Relaxed structures from a DFT study of the aqueous cleavage of the Ga-O bond of Ga(OH)2(H2O)-OSn(OH)3 (a cluster model of an oxide of In, Ga, Zn or Sn, such as IGZO or ITO) by F⁻; 3 further explicit waters

They can include metastable forms and fragments. Learned potentials proposed many of the starting structures.

The reactants' complex (1 F, 1 Ga, 13 H, 10 O and 1 Sn atoms, charge -1, singlet), relaxed in B3LYP-D4 in a continuum of water:
26
pbc="F F F"
O -0.061 -1.399 -2.609
Sn -0.689 -1.275 -0.688
O 1.395 -0.922 -0.139
O -0.557 -3.22 -0.123
O -1.063 -0.739 1.372
Ga -0.307 0.722 2.369
O -0.653 0.571 4.16
O 1.509 0.665 1.97
O -1.091 2.082 1.372
F 2.461 -0.192 -2.244
O -2.666 -1.521 -1.049
O 1.068 1.956 -2.321
O -0.916 0.892 -0.956
H 0.841 -1.023 -2.685
H 1.54 -0.305 0.643
H 0.356 -3.443 0.114
H -1.586 0.739 4.357
H 2.038 0.278 2.684
H -0.611 2.922 1.44
H -1.187 -1.546 1.898
H -3.053 -0.707 -1.404
H 1.673 1.156 -2.364
H 0.815 2.141 -3.238
H 1.928 -0.587 -0.954
H -0.177 1.318 -1.496
H -1.009 1.439 -0.11

The products' complex (1 F, 1 Ga, 13 H, 10 O and 1 Sn atoms, charge -1, singlet), relaxed in B3LYP-D4 in a continuum of water:
26
pbc="F F F"
O 0.035 -2.652 -2.603
Sn -0.835 -1.633 -1.062
O -1.603 -0.214 0.531
O -2.117 -0.626 -2.283
O 0.484 -2.331 0.309
Ga 1.619 1.033 1.856
O 2.473 0.381 0.338
O 0.36 -0.264 2.279
O 0.753 2.656 1.589
F 2.821 1.211 3.228
O -2.27 -2.972 -0.495
O -0.88 2.204 -0.469
O 0.57 0.099 -1.453
H 0.769 -3.195 -2.277
H -1.572 0.713 0.183
H -1.641 -0.232 -3.03
H -0.949 -0.208 1.296
H 0.164 -0.327 3.225
H 1.377 3.386 1.459
H 0.549 -1.729 1.078
H -3.051 -2.889 -1.063
H 3.145 0.997 0.008
H -0.291 2.512 0.278
H -1.348 2.981 -0.807
H 1.347 0.148 -0.808
H 0.087 0.949 -1.306

An intermediate (1 F, 1 Ga, 13 H, 10 O and 1 Sn atoms, charge -1, singlet), relaxed in B3LYP-D4 in a continuum of water:
26
pbc="F F F"
O 1.406 -1.711 2.338
Sn 0.544 -1.444 0.508
O 2.359 -1.135 -0.408
O 0.37 -3.402 -0.052
O 0.603 0.715 0.7
Ga -0.697 1.968 -0.009
O -1.984 1.226 1.524
O -0.906 3.642 0.746
O -1.839 1.12 -1.237
F 0.549 2.488 -1.376
O -1.357 -1.275 1.292
O 1.679 0.347 -2.605
O -0.4 -1.04 -1.489
H 0.723 -1.856 3.011
H 2.765 -1.985 -0.638
H 0.649 -3.973 0.681
H -1.73 1.536 2.408
H -0.363 4.286 0.268
H -2.705 0.942 -0.843
H 1.494 1.009 0.45
H -1.997 -1.788 0.775
H -1.827 0.223 1.518
H 1.319 1.17 -2.199
H 2.118 -0.123 -1.854
H -1.072 -0.28 -1.425
H 0.299 -0.659 -2.085

A reactant or product on its own (1 Ga, 7 H, 7 O and 1 Sn atoms, singlet), relaxed in B3LYP-D4 in a continuum of water:
16
pbc="F F F"
O -2.381 1.336 1.273
Ga -0.571 1.055 1.256
O 0.352 1.972 2.545
O -0.323 -0.885 1.705
O 0.093 1.187 -0.459
Sn 0.499 -0.24 -1.719
O -0.702 -0.44 -3.279
O 2.225 -0.021 -2.659
O 0.503 -1.881 -0.553
H -2.714 1.474 2.173
H 1.31 1.914 2.405
H 0.316 -1.042 2.421
H -0.012 -1.418 0.903
H -1.635 -0.501 -3.011
H 2.954 0.146 -2.037
H 0.086 -2.656 -0.966

A reactant or product on its own (4 H, 4 O and 1 Sn atoms, singlet), relaxed in B3LYP-D4 in a continuum of water:
9
pbc="F F F"
O -1.616 0.81 1.1
Sn -0.021 0.096 0.176
O 0.404 0.98 -1.55
O -0.278 -1.862 -0.023
O 1.385 0.62 1.463
H -2.435 0.618 0.614
H -0.09 0.58 -2.286
H 0.377 -2.245 -0.632
H 2.274 0.402 1.138
